Relaxed structures: Pd3NiSb8

Films of Pd3NiSb8 with (0001) faces were cut to different thicknesses. Each has the bulk's composition, and bare surfaces. Indices refer to the conventional cell of the ordered crystal (R-3). On the cubic axes of the simpler crystal in which Ni and Pd aren't told apart, (0001) is of the type {111}. The in-plane lattice was held at the bulk's, and all atoms relaxed.

Pd3NiSb8 (R-3), relaxed in PBEsol:
{"group": "R-3", "cell": {"a": 9.044, "c": 11.115}, "sites": [["Ni", "3a", 0, 0, 0], ["Pd", "9e", 0, 0.5, 0], ["Sb", "6c", 0, 0, 0.3728], ["Sb", "18f", 0.0044, 0.2447, 0.1207]]}

The (0001) surface of Pd3NiSb8 (R-3), 3.7 Å film, relaxed in r2SCAN:
12
Lattice="9.1292 0 0 -4.5646 7.9061 0 0 0 15.6827" pbc="T T F"
Sb 0 2.736 6.944
Sb -2.196 6.538 6.944
Sb 2.196 6.538 6.944
Sb 4.565 2.635 7.002
Pd 2.282 1.318 7.841
Pd 6.847 1.318 7.841
Ni 0 5.271 7.841
Pd 4.565 5.271 7.841
Sb 0 0 8.681
Sb -2.196 4.003 8.739
Sb 2.196 4.003 8.739
Sb 0 7.806 8.739

The (0001) surface of Pd3NiSb8 (R-3), 3.7 Å film, relaxed in PBEsol:
12
Lattice="9.0444 0 0 -4.5222 7.8327 0 0 0 15.6827" pbc="T T F"
Sb 0 2.707 6.945
Sb -2.178 6.479 6.945
Sb 2.178 6.479 6.945
Sb 4.522 2.611 7.009
Pd 2.261 1.305 7.841
Pd 6.783 1.305 7.841
Ni 0 5.222 7.841
Pd 4.522 5.222 7.841
Sb 0 0 8.674
Sb -2.178 3.964 8.738
Sb 2.178 3.964 8.738
Sb 0 7.737 8.738

The (0001) surface of Pd3NiSb8 (R-3), 7.4 Å film, relaxed in r2SCAN:
24
Lattice="9.1292 0 0 -4.5646 7.9061 0 0 0 19.388" pbc="T T F"
Sb 4.565 2.635 6.345
Sb -1.848 3.76 6.78
Sb 2.232 4.426 6.78
Sb -0.384 7.626 6.78
Pd 6.622 1.21 7.749
Pd 2.302 1.567 7.749
Pd 4.771 5.129 7.749
Ni 0 5.271 7.956
Sb 0 0 8.232
Sb 0.999 3.339 9.272
Sb -2.172 5.371 9.272
Sb 1.173 7.102 9.272
Sb 3.392 0.804 10.116
Sb 6.737 2.535 10.116
Sb 3.565 4.567 10.116
Sb 0 0 11.156
Ni 4.565 2.635 11.432
Pd -0.206 2.777 11.639
Pd 2.263 6.339 11.639
Pd -2.057 6.696 11.639
Sb 4.949 0.28 12.608
Sb 2.333 3.48 12.608
Sb 6.412 4.146 12.608
Sb 0 5.271 13.043

The (0001) surface of Pd3NiSb8 (R-3), 7.4 Å film, relaxed in PBEsol:
24
Lattice="9.0444 0 0 -4.5222 7.8327 0 0 0 19.388" pbc="T T F"
Sb 4.522 2.611 6.337
Sb -1.809 3.683 6.969
Sb 2.237 4.425 6.969
Sb -0.428 7.558 6.969
Pd 6.492 1.124 7.688
Pd 2.25 1.649 7.688
Pd 4.825 5.06 7.688
Ni 0 5.222 8.019
Sb 0 0 8.224
Sb 0.88 3.245 9.346
Sb -2.152 5.448 9.346
Sb 1.272 6.972 9.346
Sb 3.25 0.86 10.042
Sb 6.674 2.384 10.042
Sb 3.642 4.588 10.042
Sb 0 0 11.164
Ni 4.522 2.611 11.369
Pd -0.303 2.773 11.7
Pd 2.272 6.184 11.7
Pd -1.969 6.709 11.7
Sb 4.95 0.275 12.419
Sb 2.285 3.408 12.419
Sb 6.331 4.15 12.419
Sb 0 5.222 13.051

The (0001) surface of Pd3NiSb8 (R-3), 11.1 Å film, relaxed in r2SCAN:
36
Lattice="9.1292 0 0 -4.5646 7.9061 0 0 0 23.0933" pbc="T T F"
Sb 4.565 2.635 6.484
Sb -1.773 3.739 6.748
Sb 2.213 4.502 6.748
Sb -0.441 7.572 6.748
Pd 6.715 1.349 7.817
Pd 2.376 1.416 7.817
Pd 4.603 5.141 7.817
Sb 0 0 8.02
Ni 0 5.271 7.981
Sb 1.063 3.285 9.188
Sb -2.252 5.343 9.188
Sb 1.189 7.184 9.188
Sb 3.49 0.733 10.169
Sb 6.75 2.656 10.169
Sb 3.455 4.517 10.169
Sb 0 0 10.887
Pd 0 2.635 11.547
Ni 4.565 2.635 11.547
Pd -2.282 6.588 11.547
Pd 2.282 6.588 11.547
Sb 0 5.271 12.206
Sb 5.675 0.753 12.924
Sb 2.38 2.615 12.924
Sb 5.639 4.538 12.924
Sb -1.063 1.986 13.905
Sb 3.376 5.993 13.905
Sb -2.313 7.833 13.905
Ni 0 0 15.113
Sb 0 5.271 15.073
Pd 4.526 0.13 15.276
Pd 2.415 3.922 15.276
Pd 6.754 3.854 15.276
Sb 6.916 0.769 16.346
Sb 1.773 1.532 16.346
Sb 5.005 5.605 16.346
Sb 4.565 2.635 16.609

The (0001) surface of Pd3NiSb8 (R-3), 11.1 Å film, relaxed in PBEsol:
36
Lattice="9.0444 0 0 -4.5222 7.8327 0 0 0 23.0933" pbc="T T F"
Sb 4.522 2.611 6.547
Sb -1.745 3.709 6.797
Sb 2.183 4.467 6.797
Sb -0.437 7.489 6.797
Pd 6.635 1.316 7.813
Pd 2.344 1.429 7.813
Pd 4.587 5.088 7.813
Sb 0 0 8.03
Ni 0 5.222 7.997
Sb 1.017 3.233 9.213
Sb -2.231 5.335 9.213
Sb 1.213 7.097 9.213
Sb 3.45 0.74 10.166
Sb 6.679 2.618 10.166
Sb 3.438 4.475 10.166
Sb 0 0 10.896
Pd 0 2.611 11.547
Ni 4.522 2.611 11.547
Pd -2.261 6.527 11.547
Pd 2.261 6.527 11.547
Sb 0 5.222 12.197
Sb 5.606 0.746 12.927
Sb 2.365 2.604 12.927
Sb 5.595 4.482 12.927
Sb -1.017 1.988 13.88
Sb 3.309 5.958 13.88
Sb -2.292 7.719 13.88
Ni 0 0 15.096
Sb 0 5.222 15.063
Pd 4.457 0.134 15.281
Pd 6.7 3.793 15.281
Pd 2.409 3.906 15.281
Sb 6.862 0.755 16.296
Sb 1.745 1.513 16.296
Sb 4.96 5.565 16.296
Sb 4.522 2.611 16.547
